Relaxed structures: Pm-3n V3Si(110) on Pm-3n V3Ge(110)

1 cell of V3Si(110) on 1 of V3Ge(110), with [001] along [001]; the film is strained by +1.2% and +1.2% in the plane and −0.9% along its normal. The learned potential PET-MAD placed the film on the substrate, for up to three pairs of terminations. DFT then relaxed up to 6 Å on each side of the interface, with the rest of the substrate held and the rest of the film rigid, and the same atoms of each slab alone.

The interface (8 Ge, 8 Si and 48 V atoms), relaxed in r2SCAN+rVV10:
64
Lattice="4.7298 0 0 0 6.6889 0 0 0 38.4" pbc="T T F"
Ge 2.365 3.379 6.613
Ge 0.001 6.644 6.61
V 4.729 4.091 7.287
V 2.365 5.938 7.292
V 1.182 1.668 8.164
V 3.55 1.668 8.163
V 2.365 4.26 8.991
V 0.001 5.767 8.989
Ge 2.365 0.009 9.821
Ge 0 3.33 9.819
V 0.001 0.84 10.63
V 2.366 2.503 10.629
V 1.182 5.015 11.474
V 3.551 5.015 11.474
V 2.365 0.836 12.304
V 0 2.508 12.304
Ge 0 0 13.141
Ge 2.365 3.345 13.141
V 0 4.172 13.971
V 2.365 5.862 13.971
V 1.184 1.672 14.807
V 3.548 1.673 14.807
V 2.366 4.164 15.64
V 0.002 5.871 15.64
Ge 0.002 3.349 16.476
Ge 2.367 6.685 16.476
V 0.002 0.819 17.299
V 2.367 2.527 17.299
V 1.184 5.017 18.162
V 3.55 5.018 18.162
V 2.367 0.851 18.983
V 0.002 2.496 18.984
Si 0.003 0.003 19.763
Si 2.368 3.344 19.763
V 0.003 4.191 20.534
V 2.368 5.846 20.534
V 1.185 1.674 21.38
V 3.551 1.674 21.38
V 2.368 4.182 22.232
V 0.003 5.856 22.232
Si 2.368 0.002 23.006
Si 0.003 3.348 23.005
V 0.003 0.837 23.79
V 2.368 2.513 23.79
V 1.186 5.019 24.631
V 3.551 5.019 24.631
V 2.367 0.845 25.465
V 0.004 2.505 25.465
Si 0.003 0.002 26.273
Si 2.368 3.347 26.274
V 0.003 4.192 27.045
V 2.369 5.846 27.046
V 1.187 1.674 27.869
V 3.553 1.674 27.87
V 2.368 4.169 28.746
V 0.003 5.869 28.744
Si 2.366 0.009 29.456
Si 0.003 3.338 29.455
V 0.002 0.933 30.435
V 2.37 2.414 30.438
V 1.184 5.018 31.008
V 3.542 5.012 31.006
V 2.367 0.69 31.841
V 0.011 2.648 31.838

The strained slab of Pm-3n V3Si(110) alone (8 Si and 24 V atoms), relaxed in r2SCAN+rVV10:
32
Lattice="4.7298 0 0 0 6.6889 0 0 0 25.6" pbc="T T F"
Si 2.37 3.469 6.824
Si 0.005 6.571 6.824
V 0.005 4.091 7.395
V 2.37 5.948 7.396
V 1.187 1.675 8.217
V 3.552 1.675 8.216
V 2.369 4.279 9.134
V 0.004 5.76 9.134
Si 2.369 0.026 9.897
Si 0.004 3.325 9.897
V 0.004 0.859 10.684
V 2.37 2.492 10.684
V 1.187 5.02 11.531
V 3.552 5.02 11.531
V 2.368 0.846 12.362
V 0.005 2.505 12.361
Si 0.004 0.003 13.17
Si 2.369 3.348 13.171
V 0.004 4.192 13.941
V 2.37 5.847 13.943
V 1.188 1.675 14.765
V 3.554 1.674 14.766
V 2.369 4.17 15.642
V 0.004 5.87 15.641
Si 2.368 0.01 16.352
Si 0.004 3.339 16.351
V 0.003 0.934 17.331
V 2.371 2.415 17.334
V 1.185 5.019 17.904
V 3.543 5.012 17.902
V 2.368 0.69 18.738
V 0.012 2.649 18.735

The interface (8 Ge, 8 Si and 48 V atoms), relaxed in r2SCAN+rVV10:
64
Lattice="4.7298 0 0 0 6.6889 0 0 0 38.4" pbc="T T F"
Ge 2.365 3.379 6.572
Ge 0.001 6.644 6.57
V 4.729 4.091 7.247
V 2.365 5.938 7.251
V 1.182 1.668 8.123
V 3.55 1.668 8.122
V 0.001 5.767 8.949
V 2.365 4.26 8.951
Ge 2.365 0.009 9.781
Ge 0 3.33 9.779
V 0.001 0.84 10.59
V 2.366 2.503 10.589
V 1.182 5.015 11.434
V 3.551 5.015 11.434
V 2.365 0.836 12.264
V 0 2.508 12.264
Ge 0 0 13.1
Ge 2.365 3.345 13.1
V 0.009 4.186 13.932
V 2.374 5.849 13.933
V 1.185 1.661 14.761
V 3.551 1.685 14.76
V 2.379 4.191 15.608
V 0.015 5.849 15.61
Ge 2.396 0 16.394
Ge 0.03 3.35 16.391
V 0.051 0.909 17.291
V 2.413 2.444 17.286
V 1.287 4.968 18.109
V 3.653 5.068 18.108
V 2.255 0.519 18.947
V 4.595 2.828 18.941
V 4.586 0.516 19.849
V 2.196 2.82 19.845
V 0.828 4.97 20.696
V 3.193 5.054 20.696
V 2.062 0.905 21.508
V 4.423 2.427 21.503
Si 2.077 3.336 22.36
Si 4.443 6.688 22.362
V 4.457 4.193 23.1
V 2.093 5.83 23.101
V 0.913 1.663 23.955
V 3.279 1.675 23.954
V 2.088 4.19 24.779
V 4.453 5.838 24.78
Si 4.457 3.342 25.576
Si 2.092 6.687 25.577
V 4.456 0.835 26.384
V 2.092 2.505 26.386
V 0.909 5.016 27.199
V 3.277 5.014 27.199
V 2.09 0.846 28.04
V 4.456 2.499 28.04
Si 4.454 0.014 28.839
Si 2.089 3.328 28.841
V 4.455 4.277 29.594
V 2.09 5.754 29.597
V 0.907 1.671 30.443
V 3.275 1.672 30.443
V 2.092 4.104 31.342
V 4.456 5.933 31.337
Si 4.457 3.42 31.876
Si 2.092 6.613 31.878

The strained slab of Pm-3n V3Si(110) alone (8 Si and 24 V atoms), relaxed in r2SCAN+rVV10:
32
Lattice="4.7298 0 0 0 6.6889 0 0 0 25.6" pbc="T T F"
V 4.5 0.646 6.847
V 2.135 2.702 6.847
V 0.951 5.018 7.687
V 3.316 5.019 7.687
V 2.134 0.913 8.204
V 4.499 2.436 8.204
Si 4.499 0.034 9.234
Si 2.134 3.314 9.234
V 4.499 4.197 9.964
V 2.134 5.84 9.963
V 0.951 1.675 10.82
V 3.317 1.674 10.82
V 2.134 4.179 11.636
V 4.499 5.859 11.636
Si 2.134 0.003 12.436
Si 4.499 3.346 12.435
V 4.498 0.84 13.243
V 2.134 2.51 13.244
V 0.951 5.021 14.057
V 3.319 5.019 14.058
V 2.132 0.851 14.899
V 4.498 2.504 14.899
Si 4.496 0.019 15.698
Si 2.131 3.333 15.699
V 4.497 4.282 16.453
V 2.133 5.759 16.455
V 0.95 1.676 17.301
V 3.317 1.677 17.302
V 2.134 4.109 18.201
V 4.498 5.937 18.196
Si 4.5 3.425 18.735
Si 2.134 6.618 18.737

The interface (8 Ge, 8 Si and 48 V atoms), relaxed in r2SCAN+rVV10:
64
Lattice="4.7298 0 0 0 6.6889 0 0 0 40.32" pbc="T T F"
Ge 0.001 6.681 7.14
V 0.002 4.163 7.945
V 2.366 6.06 7.902
V 1.167 1.654 8.791
V 3.561 1.657 8.786
V 2.363 4.243 9.388
V 4.729 5.768 9.529
Ge 4.728 3.354 10.416
Ge 2.365 6.678 10.423
V 0 0.855 11.193
V 2.364 2.538 11.163
V 1.181 5.018 12.054
V 3.551 5.018 12.055
V 2.365 0.836 12.87
V 0 2.508 12.87
Ge 0 0 13.706
Ge 2.365 3.345 13.706
V 0 4.181 14.542
V 2.365 5.853 14.542
V 1.18 1.675 15.376
V 3.55 1.676 15.376
V 2.365 4.161 16.214
V 0 5.864 16.213
Ge 2.365 6.686 17.034
Ge 0 3.349 17.053
V 0 0.82 17.882
V 2.365 2.512 17.855
V 1.168 5.045 18.723
V 3.562 5.045 18.723
V 2.365 0.815 19.536
V 0 2.483 19.564
Si 0 0.006 20.356
Ge 2.365 3.345 20.356
V 0 4.209 21.14
V 2.365 5.886 21.167
V 1.171 1.649 22.004
V 3.559 1.649 22.004
V 0 5.856 22.834
V 2.365 4.194 22.86
Si 2.365 0 23.63
Si 0 3.348 23.614
V 0.001 0.838 24.402
V 2.365 2.515 24.404
V 1.187 5.016 25.249
V 3.543 5.016 25.249
V 2.366 0.845 26.076
V 4.729 2.505 26.076
Si 0 0.002 26.885
Si 2.365 3.348 26.884
V 0 4.184 27.693
V 2.365 5.854 27.692
V 1.186 1.675 28.498
V 3.547 1.674 28.497
V 2.365 4.197 29.34
V 4.729 5.885 29.375
Si 2.363 0.004 30.117
Si 4.729 3.341 30.106
V 2.363 2.41 30.933
V 0 0.915 31.075
V 1.198 4.989 31.681
V 3.528 4.986 31.678
V 2.374 0.803 32.532
V 0 2.704 32.562
Si 2.364 3.305 33.236

The slab of Pm-3n V3Ge(110) alone (8 Ge and 24 V atoms), relaxed in r2SCAN+rVV10:
32
Lattice="4.7298 0 0 0 6.6889 0 0 0 26.88" pbc="T T F"
Ge 0.001 6.681 6.874
V 2.366 6.06 7.636
V 0.002 4.163 7.678
V 1.167 1.654 8.525
V 3.561 1.657 8.52
V 2.363 4.243 9.121
V 4.729 5.768 9.262
Ge 4.728 3.354 10.149
Ge 2.365 6.678 10.157
V 0 0.855 10.926
V 2.364 2.538 10.896
V 1.181 5.018 11.788
V 3.551 5.018 11.788
V 2.365 0.836 12.603
V 0 2.508 12.603
Ge 0 0 13.439
Ge 2.365 3.345 13.439
V 0 4.181 14.275
V 2.365 5.853 14.275
V 1.177 1.68 15.098
V 3.553 1.68 15.098
V 2.365 4.211 15.945
V 0.001 5.864 15.977
Ge 2.365 0.029 16.734
Ge 0 3.344 16.739
V 2.365 2.462 17.657
V 0.001 0.929 17.764
V 1.152 5.049 18.364
V 3.579 5.05 18.364
V 2.362 0.893 19.187
V 0.001 2.844 19.273
Ge 2.365 3.443 20.034

The strained slab of Pm-3n V3Si(110) alone (8 Si and 24 V atoms), relaxed in r2SCAN+rVV10:
32
Lattice="4.7298 0 0 0 6.6889 0 0 0 25.92" pbc="T T F"
Si 0.001 0.07 6.561
V 4.729 4.229 7.323
V 2.366 6.165 7.25
V 1.202 1.688 8.143
V 3.528 1.688 8.14
V 2.365 4.277 8.771
V 0 5.795 8.857
Si 0 3.365 9.728
Si 2.365 6.685 9.728
V 0 0.863 10.489
V 2.365 2.514 10.465
V 1.19 5.018 11.335
V 3.54 5.018 11.335
V 2.366 0.839 12.151
V 0 2.499 12.151
Si 2.365 3.341 12.959
Si 0.001 6.685 12.96
V 0.001 4.178 13.768
V 2.365 5.848 13.767
V 1.186 1.669 14.573
V 3.547 1.668 14.573
V 2.365 4.191 15.416
V 4.729 5.879 15.45
Si 4.729 3.335 16.181
Si 2.363 6.687 16.192
V 2.363 2.404 17.009
V 0.001 0.909 17.15
V 1.198 4.983 17.756
V 3.528 4.98 17.753
V 2.374 0.797 18.607
V 0 2.698 18.637
Si 2.365 3.299 19.311
